Relaxed surfaces of Y2GaAs (Cmcm)

Miller indices refer to the conventional cell with roughly a = 4.2 Å, b = 22.9 Å, c = 4.1 Å. A slab's termination, or an adsorbate's site, needn't be the most stable one. Unless it was free, the lattice is the bulk crystal's, which may come from another functional.

A (010) slab with O added as an adsorbate (4 As, 4 Ga, 1 O and 8 Y atoms), relaxed in RPBE with the first 8 atoms held:
17
Lattice="4.1377 4.2454 0 -4.1377 4.2454 0 0 0 24.0523" pbc="T T F"
As 1.034 2.123 6.36
As 1.034 6.368 6.36
Y -1.034 4.245 6.485
Y 3.103 4.245 6.485
Y 1.034 2.123 9.344
As -1.034 4.245 9.295
As 3.103 4.245 9.295
Y 1.034 6.368 9.344
Y -1.036 4.257 12.14
Y 3.101 4.286 12.094
Ga 1.036 2.203 12.772
Ga 1.028 6.452 12.773
Ga -1.037 6.022 14.443
Ga -1.037 2.089 14.462
Y -3.365 4.063 15.186
Y 1.293 4.062 15.185
O -1.036 7.411 15.963

A (010) slab (4 As, 4 Ga and 8 Y atoms), relaxed in RPBE with the first 8 atoms held:
16
Lattice="4.1377 4.2454 0 -4.1377 4.2454 0 0 0 24.0523" pbc="T T F"
As 1.034 2.123 6.36
As 1.034 6.368 6.36
Y -1.034 4.245 6.485
Y 3.103 4.245 6.485
Y 1.034 2.123 9.344
As -1.034 4.245 9.295
As 3.103 4.245 9.295
Y 1.034 6.368 9.344
Y -1.034 4.243 12.128
Y 3.103 4.243 12.128
Ga 1.034 2.121 12.786
Ga 1.034 6.366 12.783
Ga -1.033 2.122 14.488
Ga -1.036 6.367 14.488
Y -3.103 4.24 15.088
Y 1.034 4.249 15.088
